Relaxed structures: Imma Ca3GeO(110) on P42/mnm TiO2(110)

2 cells of Ca3GeO(110) on 4 of TiO2(110), with [001] along [1-10]; the film is strained by +2.9% and −2.7% in the plane and +0.1% along its normal. The learned potential PET-MAD placed the film on the substrate, for up to three pairs of terminations. DFT then relaxed up to 6 Å on each side of the interface, with the rest of the substrate held and the rest of the film rigid, and the same atoms of each slab alone.

The interface (54 Ca, 18 Ge, 114 O and 48 Ti atoms), relaxed in r2SCAN+rVV10:
234
Lattice="0 6.4877 0 -11.8296 0 0 0 0 56" pbc="T T F"
O -11.819 6.484 6.5
O -8.862 6.484 6.5
O -5.905 6.484 6.5
O -2.947 6.484 6.5
Ti -10.333 0.003 7.562
Ti -7.375 0.003 7.562
Ti -4.418 0.003 7.562
Ti -1.461 0.003 7.562
O -10.346 2.026 7.628
O -7.389 2.026 7.628
O -4.431 2.026 7.628
O -1.474 2.026 7.628
O -10.345 4.46 7.634
O -7.387 4.46 7.634
O -4.43 4.46 7.634
O -1.473 4.46 7.634
Ti -11.826 3.245 7.956
Ti -8.869 3.245 7.956
Ti -5.911 3.245 7.956
Ti -2.954 3.245 7.956
O -8.872 0.003 9.039
O -5.915 0.003 9.039
O -2.957 0.003 9.039
O 0 0.003 9.039
O -8.872 3.242 9.753
O -5.915 3.242 9.753
O -2.957 3.242 9.753
O 0 3.242 9.753
Ti -11.818 6.487 10.891
Ti -8.861 6.487 10.891
Ti -5.903 6.487 10.891
Ti -2.946 6.487 10.891
O -10.351 1.298 11
O -7.394 1.298 11
O -4.436 1.298 11
O -1.479 1.298 11
O -10.352 5.187 10.999
O -7.394 5.187 10.999
O -4.437 5.187 10.999
O -1.48 5.187 10.999
Ti -10.351 3.243 11.111
Ti -7.394 3.243 11.111
Ti -4.437 3.243 11.111
Ti -1.479 3.243 11.111
O -8.872 3.244 12.287
O -5.915 3.244 12.287
O -2.957 3.244 12.287
O 0 3.244 12.287
O -8.872 0 12.991
O -5.915 0 12.991
O -2.957 0 12.991
O 0 0 12.991
Ti -10.351 0 14.261
Ti -7.394 0 14.261
Ti -4.436 0 14.261
Ti -1.479 0 14.261
O -10.351 1.974 14.261
O -7.394 1.974 14.261
O -4.436 1.974 14.261
O -1.479 1.974 14.261
Ti -8.872 3.244 14.261
Ti -5.915 3.244 14.261
Ti -2.957 3.244 14.261
Ti 0 3.244 14.261
O -10.351 4.514 14.261
O -7.394 4.514 14.261
O -4.436 4.514 14.261
O -1.479 4.514 14.261
O -8.872 0 15.531
O -5.915 0 15.531
O -2.957 0 15.531
O 0 0 15.531
O -8.872 3.244 16.235
O -5.915 3.244 16.235
O -2.957 3.244 16.235
O 0 3.244 16.235
Ti -8.872 0 17.505
Ti -5.915 0 17.505
Ti -2.957 0 17.505
Ti 0 0 17.505
O -10.351 1.27 17.505
O -7.394 1.27 17.505
O -4.436 1.27 17.505
O -1.479 1.27 17.505
Ti -10.351 3.244 17.505
Ti -7.394 3.244 17.505
Ti -4.436 3.244 17.505
Ti -1.479 3.244 17.505
O -10.351 5.218 17.505
O -7.394 5.218 17.505
O -4.436 5.218 17.505
O -1.479 5.218 17.505
O -8.872 3.244 18.775
O -5.915 3.244 18.775
O -2.957 3.244 18.775
O 0 3.244 18.775
O -8.872 0 19.479
O -5.915 0 19.479
O -2.957 0 19.479
O 0 0 19.479
Ti -10.351 0 20.614
Ti -7.339 0 20.677
Ti -1.541 0.003 20.714
Ti -11.826 3.244 20.746
Ti -8.869 3.243 20.733
Ti -5.918 3.244 20.718
Ti -2.925 3.246 20.737
Ti -4.408 0.002 20.799
O -10.357 1.963 20.769
O -7.406 1.962 20.755
O -4.419 1.971 20.811
O -1.455 1.963 20.76
O -10.358 4.523 20.774
O -7.407 4.523 20.757
O -4.417 4.515 20.813
O -1.455 4.525 20.766
O -11.811 0.005 22.036
O -8.919 6.486 22.015
O -5.924 6.484 22.025
O -2.917 0.005 22.075
O -5.977 3.24 22.708
O -8.907 3.233 22.783
O -2.796 3.237 22.794
O -11.809 3.232 22.868
Ti -4.355 3.239 23.724
Ti -11.806 6.482 23.8
Ti -8.794 6.476 23.795
Ti -10.358 3.232 23.93
Ti -5.942 6.472 23.917
O -7.426 1.269 23.999
O -7.423 5.201 23.991
Ti -2.946 0.007 24.101
O -4.496 1.275 24.065
Ti -7.338 3.23 24.076
O -4.477 5.205 24.074
O -10.305 1.212 24.347
O -1.315 1.264 24.338
O -1.327 5.214 24.302
O -10.319 5.251 24.328
Ti -1.462 3.243 24.447
O -3.241 3.224 25.281
O -5.911 3.251 25.303
O -8.737 3.258 25.477
O -11.516 3.219 25.552
O -3.106 0.017 25.934
Ca -4.462 1.678 26.47
Ca -4.375 4.798 26.48
Ca -9.893 1.639 26.644
Ca -10.021 4.832 26.632
Ge -6.984 0.019 26.996
Ca -1.282 0.102 27.055
Ge -0.813 3.305 27.142
Ca -7.155 3.353 27.152
O -10.846 0.031 28.049
O -4.921 3.259 28.211
Ca -2.872 3.11 29.41
Ca -8.717 6.373 29.387
Ca -11.549 1.665 29.63
Ca -5.874 1.671 29.565
Ge -8.896 3.247 29.625
Ca -5.63 4.94 29.627
Ca -11.755 4.969 29.589
Ge -2.884 0.009 29.659
O -6.821 0.022 30.919
O -0.909 3.269 30.867
Ge -10.782 0.034 32.248
Ca -8.01 1.593 32.161
Ge -4.867 3.278 32.248
Ca -2.096 4.837 32.161
Ca -4.873 0.246 32.258
Ca -1.731 1.592 32.328
Ca -10.788 3.489 32.258
Ca -7.645 4.836 32.328
O -2.895 0.005 33.606
O -8.809 3.249 33.606
Ca -9.972 1.664 34.882
Ca -4.057 4.908 34.882
Ca -3.693 1.662 35.047
Ca -6.829 3.006 34.954
Ge -0.923 3.219 34.961
Ca -9.607 4.906 35.047
Ca -0.914 6.25 34.954
Ge -6.838 6.463 34.961
O -10.783 0.005 36.319
O -4.868 3.249 36.319
Ca -0.125 1.593 37.587
Ca -6.04 4.837 37.587
Ge -2.897 0.034 37.675
Ca -8.818 0.246 37.684
Ge -8.812 3.278 37.675
Ca -2.903 3.489 37.684
Ca -5.675 1.592 37.755
Ca -11.59 4.836 37.755
O -6.839 0.005 39.033
O -0.924 3.249 39.033
Ca -2.087 1.664 40.309
Ca -8.002 4.908 40.309
Ca -10.774 3.006 40.38
Ge -4.868 3.219 40.388
Ca -4.859 6.25 40.38
Ge -10.783 6.463 40.388
Ca -7.637 1.662 40.474
Ca -1.722 4.906 40.474
O -2.898 0.005 41.746
O -8.812 3.249 41.746
Ca -4.07 1.593 43.014
Ca -9.985 4.837 43.014
Ge -6.842 0.034 43.101
Ca -0.933 0.246 43.111
Ge -0.927 3.278 43.101
Ca -6.848 3.489 43.111
Ca -9.62 1.592 43.181
Ca -3.705 4.836 43.181
O -10.784 0.014 44.428
O -4.895 3.263 44.427
Ca -2.904 3.029 45.723
Ge -8.809 3.215 45.73
Ca -0.062 4.918 45.728
Ge -2.957 0.003 45.783
Ca -6.12 1.749 45.831
Ca -5.643 4.984 45.798
Ca -11.546 1.713 45.866
Ca -8.826 6.245 45.892
O -0.939 3.27 47.154
O -6.878 6.406 47.355
Ca -2.021 4.903 48.255
Ge -11.149 0.009 48.357
Ca -1.798 1.652 48.419
Ge -4.562 3.271 48.366
Ca -4.947 0.255 48.462
Ca -7.372 4.212 48.455
Ca -10.625 3.545 48.636
Ca -8.472 1.081 48.928
O -8.764 3.05 49.494

The strained slab of Imma Ca3GeO(110) alone (54 Ca, 18 Ge and 18 O atoms), relaxed in r2SCAN+rVV10:
90
Lattice="0 6.4877 0 -11.8296 0 0 0 0 38.4" pbc="T T F"
O -2.89 6.285 7.372
Ca -3.182 4.312 7.922
Ca -1.046 0.296 8.267
Ca -4.292 0.956 8.395
Ca -6.688 3.502 8.417
Ca -9.878 4.89 8.444
Ge -7.101 0.022 8.501
Ge -0.5 3.246 8.541
Ca -9.634 1.64 8.594
O -4.763 3.154 9.516
O -10.708 0.023 9.725
Ca -2.802 2.995 10.957
Ca -0.084 4.956 11.022
Ca -5.959 1.731 11.085
Ge -8.689 3.235 11.056
Ca -5.506 4.971 11.058
Ca -8.736 6.277 11.138
Ge -2.836 6.451 11.133
Ca -11.568 1.673 11.153
O -6.751 0.011 12.434
O -0.854 3.252 12.439
Ca -7.941 1.585 13.686
Ca -2.026 4.829 13.686
Ge -10.713 0.026 13.774
Ca -4.804 0.238 13.783
Ge -4.798 3.27 13.774
Ca -10.719 3.482 13.783
Ca -1.661 1.584 13.853
Ca -7.576 4.828 13.853
O -8.74 3.241 15.131
O -2.825 6.485 15.131
Ca -9.903 1.656 16.408
Ca -3.988 4.9 16.408
Ca -6.76 2.998 16.479
Ge -0.854 3.212 16.487
Ca -0.845 6.242 16.479
Ge -6.769 6.455 16.487
Ca -3.623 1.654 16.573
Ca -9.538 4.898 16.573
O -4.798 3.241 17.845
O -10.713 6.485 17.845
Ca -0.056 1.585 19.113
Ca -5.971 4.829 19.113
Ge -2.828 0.026 19.2
Ca -8.749 0.238 19.21
Ge -8.743 3.27 19.2
Ca -2.834 3.482 19.21
Ca -5.606 1.584 19.28
Ca -11.521 4.828 19.28
O -0.855 3.241 20.558
O -6.77 6.485 20.558
Ca -2.018 1.656 21.835
Ca -7.933 4.9 21.835
Ca -10.704 2.998 21.906
Ge -4.798 3.212 21.914
Ca -4.79 6.242 21.906
Ge -10.713 6.455 21.914
Ca -7.568 1.654 22
Ca -1.653 4.898 22
O -8.743 3.241 23.272
O -2.828 6.485 23.272
Ca -4.001 1.585 24.54
Ca -9.915 4.829 24.54
Ge -6.772 0.026 24.627
Ca -0.864 0.238 24.636
Ge -0.858 3.27 24.627
Ca -6.778 3.482 24.636
Ca -9.551 1.584 24.707
Ca -3.636 4.828 24.707
O -10.714 0.006 25.954
O -4.825 3.255 25.953
Ca -2.835 3.021 27.248
Ge -8.74 3.207 27.255
Ca -11.822 4.91 27.253
Ca -5.574 4.976 27.324
Ge -2.888 6.482 27.309
Ca -11.477 1.705 27.392
Ca -6.05 1.741 27.357
Ca -8.757 6.237 27.417
O -0.87 3.262 28.679
O -6.808 6.398 28.881
Ca -1.952 4.896 29.78
Ge -11.08 0.002 29.883
Ca -1.729 1.644 29.945
Ge -4.492 3.263 29.892
Ca -4.878 0.247 29.988
Ca -7.303 4.204 29.98
Ca -10.556 3.537 30.162
Ca -8.402 1.073 30.453
O -8.694 3.042 31.02
